Relaxed structures: P3112 V6C5(0001) on Fm-3m CsH(111)

3 cells of V6C5(0001) on 4 of CsH(111), with [10-10] along [10-1]; the film is strained by +1.6% and +1.6% in the plane and −0.9% along its normal. The learned potential PET-MAD placed the film on the substrate, for up to three pairs of terminations. DFT then relaxed up to 6 Å on each side of the interface, with the rest of the substrate held and the rest of the film rigid, and the same atoms of each slab alone.

The interface (45 C, 20 Cs, 20 H and 54 V atoms), relaxed in r2SCAN+rVV10:
139
Lattice="-8.9303 0 0 4.4652 -7.7339 0 0 0 48" pbc="T T F"
Cs -2.535 -6.659 7.063
Cs -4.767 -2.792 7.063
H -2.529 -4.078 8.407
H -4.762 -0.211 8.407
H -4.314 -7.633 8.884
H -6.547 -3.766 8.884
Cs 0.061 -5.132 10.182
Cs -2.172 -1.265 10.182
Cs -4.503 -5.176 10.662
Cs -6.735 -1.309 10.662
H 2.151 -6.503 12.223
H -0.082 -2.636 12.223
H -2.173 -6.412 12.307
H -4.405 -2.545 12.307
Cs -2.233 -3.867 14.073
Cs 2.233 -3.867 14.073
Cs -4.465 0 14.073
Cs 0 0 14.073
H -4.465 -5.156 15.896
H 0 -5.156 15.896
H -6.698 -1.289 15.896
H -2.233 -1.289 15.896
Cs -2.233 -6.445 17.719
Cs 2.233 -6.445 17.719
Cs -4.465 -2.578 17.719
Cs 0 -2.578 17.719
H -2.3 -3.887 19.379
H -4.522 -0.043 19.381
H -4.412 -7.689 19.464
H -6.636 -3.815 19.454
Cs -0.004 -5.154 21.009
Cs -2.229 -1.282 21.081
Cs -4.522 -5.117 21.581
Cs -6.742 -1.299 21.593
H 2.042 -6.525 22.622
H -0.18 -2.717 22.637
H -2 -6.256 22.931
H -4.201 -2.364 23.074
Cs 0.191 -7.451 24.608
Cs -1.987 -3.734 24.622
C -2.648 -6.554 27.132
C 1.767 -4.006 27.133
C -2.663 -1.409 27.137
V 1.781 -7.574 28.219
V -1.318 -7.367 28.217
V -2.674 -4.994 28.217
V -5.796 -4.801 28.197
V -7.154 -2.422 28.197
V -1.324 -2.221 28.221
V -4.061 -7.365 28.307
V 0.396 -4.791 28.32
V -4.065 -2.213 28.324
C -4.165 -5.721 29.309
C -1.184 -5.711 29.323
C 1.778 -5.703 29.324
C -5.652 -3.135 29.299
C -2.69 -3.126 29.33
C 0.304 -3.142 29.319
C -7.155 -0.55 29.315
C -4.163 -0.566 29.323
C -1.179 -0.552 29.31
V 0.309 -6.702 30.465
V -2.55 -6.503 30.533
V 3.166 -6.502 30.478
V -4.161 -4.125 30.457
V -1.302 -3.923 30.486
V 1.921 -3.921 30.525
V 0.31 -1.543 30.459
V -5.769 -1.348 30.476
V -2.544 -1.343 30.533
C -1.183 -7.424 31.704
C 1.798 -7.417 31.705
C -5.646 -4.844 31.703
C -2.671 -4.84 31.704
C -7.134 -2.262 31.702
C -1.179 -2.265 31.705
V -1.314 -5.787 32.908
V -4.152 -5.551 32.893
V -5.779 -3.209 32.908
V 0.313 -2.973 32.893
V -1.314 -0.631 32.908
V -4.152 -0.395 32.893
V 1.912 -5.78 32.99
V -2.553 -3.202 32.99
V -7.018 -0.624 32.99
C -2.681 -6.598 34.063
C 3.285 -6.57 34.061
C 0.32 -6.54 34.062
C -4.145 -3.962 34.062
C -1.18 -3.992 34.061
C 1.784 -4.019 34.063
C -5.645 -1.414 34.061
C -2.681 -1.442 34.063
C 0.32 -1.384 34.062
V -4.276 -7.365 35.135
V 0.189 -4.787 35.135
V -4.276 -2.209 35.135
V 1.789 -7.585 35.219
V -1.042 -7.359 35.233
V -2.676 -5.007 35.219
V -5.508 -4.781 35.233
V -7.142 -2.429 35.219
V -1.042 -2.203 35.233
C -4.145 -5.716 36.425
C -1.174 -5.718 36.422
C -5.639 -3.14 36.422
C 0.321 -3.138 36.425
C -4.145 -0.56 36.425
C -1.174 -0.562 36.422
V 3.403 -6.641 37.562
V -1.062 -4.063 37.562
V -5.528 -1.485 37.562
V 0.192 -6.623 37.66
V -2.679 -6.443 37.657
V -4.273 -4.045 37.66
V 1.786 -3.865 37.657
V 0.192 -1.468 37.66
V -2.679 -1.287 37.657
C -4.154 -7.433 38.806
C -1.193 -7.416 38.793
C 1.776 -7.424 38.794
C 0.311 -4.855 38.806
C -5.659 -4.838 38.793
C -2.689 -4.846 38.794
C -7.155 -2.268 38.794
C -4.154 -2.277 38.806
C -1.193 -2.26 38.793
V 1.897 -5.767 39.77
V -2.568 -3.189 39.77
V -7.033 -0.611 39.77
V -4.316 -5.786 39.883
V -1.202 -5.537 39.886
V 0.149 -3.208 39.883
V -5.667 -2.959 39.886
V -4.316 -0.63 39.883
V -1.202 -0.381 39.886
C 3.242 -6.544 40.977
C -1.223 -3.966 40.977
C -5.688 -1.388 40.977

The strained slab of P3112 V6C5(0001) alone (45 C and 54 V atoms), relaxed in r2SCAN+rVV10:
99
Lattice="-8.9303 0 0 4.4652 -7.7339 0 0 0 26.88" pbc="T T F"
C -2.682 -6.568 6.526
C 1.785 -3.99 6.526
C -2.682 -1.412 6.526
V 1.787 -7.57 7.583
V -1.326 -7.372 7.583
V -2.679 -4.992 7.583
V -5.79 -4.793 7.583
V -7.143 -2.414 7.582
V -1.325 -2.215 7.583
V -4.065 -7.361 7.696
V 0.401 -4.783 7.696
V -4.065 -2.205 7.696
C -4.16 -5.714 8.693
C -1.185 -5.707 8.685
C 1.778 -5.697 8.699
C -5.65 -3.129 8.686
C -2.687 -3.119 8.699
C 0.305 -3.136 8.692
C -4.16 -0.558 8.692
C -1.185 -0.551 8.686
C -7.153 -0.541 8.699
V 0.308 -6.696 9.839
V -4.157 -4.118 9.839
V 0.308 -1.54 9.839
V -2.544 -6.495 9.909
V 3.163 -6.495 9.861
V -1.302 -3.917 9.86
V 1.92 -3.917 9.909
V -5.767 -1.339 9.86
V -2.545 -1.339 9.909
C -1.181 -7.416 11.081
C 1.797 -7.411 11.081
C -5.646 -4.838 11.081
C -2.667 -4.833 11.081
C -7.133 -2.255 11.081
C -1.181 -2.26 11.081
V -1.313 -5.78 12.286
V -4.151 -5.545 12.27
V -5.778 -3.202 12.286
V 0.314 -2.967 12.27
V -1.313 -0.624 12.286
V -4.151 -0.389 12.27
V 1.913 -5.773 12.368
V -2.552 -3.195 12.368
V -7.017 -0.617 12.368
C -2.68 -6.591 13.44
C 3.286 -6.564 13.439
C 0.321 -6.534 13.44
C -4.144 -3.956 13.44
C -1.179 -3.986 13.439
C 1.785 -4.013 13.44
C -5.644 -1.408 13.439
C -2.68 -1.435 13.44
C 0.321 -1.378 13.44
V -4.275 -7.359 14.513
V 0.19 -4.781 14.513
V -4.275 -2.203 14.513
V 1.79 -7.579 14.596
V -1.041 -7.353 14.611
V -2.676 -5.001 14.596
V -5.507 -4.774 14.611
V -7.141 -2.423 14.596
V -1.041 -2.197 14.611
C -4.144 -5.71 15.803
C -1.173 -5.712 15.8
C -5.638 -3.134 15.8
C 0.322 -3.131 15.803
C -4.144 -0.554 15.803
C -1.173 -0.556 15.8
V 3.404 -6.635 16.94
V -1.061 -4.057 16.94
V -5.527 -1.479 16.94
V 0.193 -6.617 17.038
V -2.678 -6.437 17.035
V -4.272 -4.039 17.038
V 1.787 -3.858 17.035
V 0.193 -1.461 17.038
V -2.679 -1.281 17.035
C -4.154 -7.427 18.184
C -1.192 -7.409 18.171
C 1.777 -7.417 18.172
C -5.658 -4.831 18.171
C -2.688 -4.839 18.172
C 0.312 -4.849 18.184
C -7.154 -2.261 18.172
C -4.154 -2.271 18.184
C -1.192 -2.253 18.171
V 1.898 -5.76 19.148
V -2.567 -3.182 19.148
V -7.032 -0.604 19.148
V -4.315 -5.78 19.261
V -1.201 -5.531 19.264
V 0.15 -3.202 19.261
V -5.666 -2.953 19.264
V -4.315 -0.624 19.261
V -1.201 -0.375 19.264
C 3.243 -6.537 20.355
C -1.222 -3.959 20.355
C -5.687 -1.381 20.355
